Relaxed crystal structures

SrCu (P63/mmc), relaxed in r2SCAN+rVV10:
{"group": "P6_3/mmc", "cell": {"a": 4.274, "c": 15.474}, "sites": [["Sr", "4f", "1/3", "2/3", 0.6214], ["Cu", "2b", 0, 0, 0.25], ["Cu", "2c", "1/3", "2/3", 0.25]]}

BaCu (P63/mmc), relaxed in r2SCAN+rVV10:
{"group": "P6_3/mmc", "cell": {"a": 4.425, "c": 16.42}, "sites": [["Ba", "4f", "1/3", "2/3", 0.6247], ["Cu", "2b", 0, 0, 0.25], ["Cu", "2c", "1/3", "2/3", 0.25]]}

LiB (P63/mmc), relaxed in r2SCAN+rVV10:
{"group": "P6_3/mmc", "cell": {"a": 3.052, "c": 10.996}, "sites": [["Li", "4f", "1/3", "2/3", 0.6254], ["B", "2b", 0, 0, 0.25], ["B", "2c", "1/3", "2/3", 0.25]]}

LiB (P63/mmc), relaxed in PBE:
{"group": "P6_3/mmc", "cell": {"a": 3.048, "c": 11.274}, "sites": [["Li", "4f", "1/3", "2/3", 0.6276], ["B", "2b", 0, 0, 0.25], ["B", "2c", "1/3", "2/3", 0.25]]}

CaCu (P63/mmc), relaxed in r2SCAN+rVV10:
{"group": "P6_3/mmc", "cell": {"a": 4.132, "c": 14.164}, "sites": [["Ca", "4f", "1/3", "2/3", 0.6191], ["Cu", "2b", 0, 0, 0.25], ["Cu", "2c", "1/3", "2/3", 0.25]]}

MgB (P63/mmc), relaxed in r2SCAN+rVV10:
{"group": "P6_3/mmc", "cell": {"a": 3.119, "c": 11.945}, "sites": [["Mg", "4f", "1/3", "2/3", 0.611], ["B", "2b", 0, 0, 0.25], ["B", "2c", "1/3", "2/3", 0.25]]}

AlB (P63/mmc), relaxed in r2SCAN+rVV10:
{"group": "P6_3/mmc", "cell": {"a": 2.989, "c": 10.874}, "sites": [["Al", "4f", "1/3", "2/3", 0.5983], ["B", "2b", 0, 0, 0.25], ["B", "2c", "1/3", "2/3", 0.25]]}

Mg3Hg (P63/mmc), relaxed in r2SCAN+rVV10:
{"group": "P6_3/mmc", "cell": {"a": 4.805, "c": 8.572}, "sites": [["Mg", "4f", "1/3", "2/3", 0.578], ["Mg", "2b", 0, 0, 0.25], ["Hg", "2c", "1/3", "2/3", 0.25]]}

ScB (P63/mmc), relaxed in r2SCAN+rVV10:
{"group": "P6_3/mmc", "cell": {"a": 3.165, "c": 12.654}, "sites": [["Sc", "4f", "1/3", "2/3", 0.6136], ["B", "2b", 0, 0, 0.25], ["B", "2c", "1/3", "2/3", 0.25]]}

Ca2CuZn (P63/mmc), relaxed in r2SCAN+rVV10:
{"group": "P6_3/mmc", "cell": {"a": 4.22, "c": 14.183}, "sites": [["Ca", "4f", "1/3", "2/3", 0.617], ["Zn", "2b", 0, 0, 0.25], ["Cu", "2c", "1/3", "2/3", 0.25]]}

Li2ZnSi (P63/mmc), relaxed in r2SCAN+rVV10:
{"group": "P6_3/mmc", "cell": {"a": 4.178, "c": 8.185}, "sites": [["Li", "4f", "1/3", "2/3", 0.5837], ["Zn", "2b", 0, 0, 0.25], ["Si", "2c", "1/3", "2/3", 0.25]]}

Li2CuSi (P63/mmc), relaxed in PBE:
{"group": "P6_3/mmc", "cell": {"a": 4.051, "c": 8.396}, "sites": [["Li", "4f", "1/3", "2/3", 0.5846], ["Cu", "2b", 0, 0, 0.25], ["Si", "2c", "1/3", "2/3", 0.25]]}

Li2BeSi (P63/mmc), relaxed in PBE:
{"group": "P6_3/mmc", "cell": {"a": 3.941, "c": 8.232}, "sites": [["Li", "4f", "1/3", "2/3", 0.5878], ["Be", "2b", 0, 0, 0.25], ["Si", "2c", "1/3", "2/3", 0.25]]}

Li2ZnGe (P63/mmc), relaxed in r2SCAN+rVV10:
{"group": "P6_3/mmc", "cell": {"a": 4.242, "c": 8.203}, "sites": [["Li", "4f", "1/3", "2/3", 0.5831], ["Zn", "2b", 0, 0, 0.25], ["Ge", "2c", "1/3", "2/3", 0.25]]}
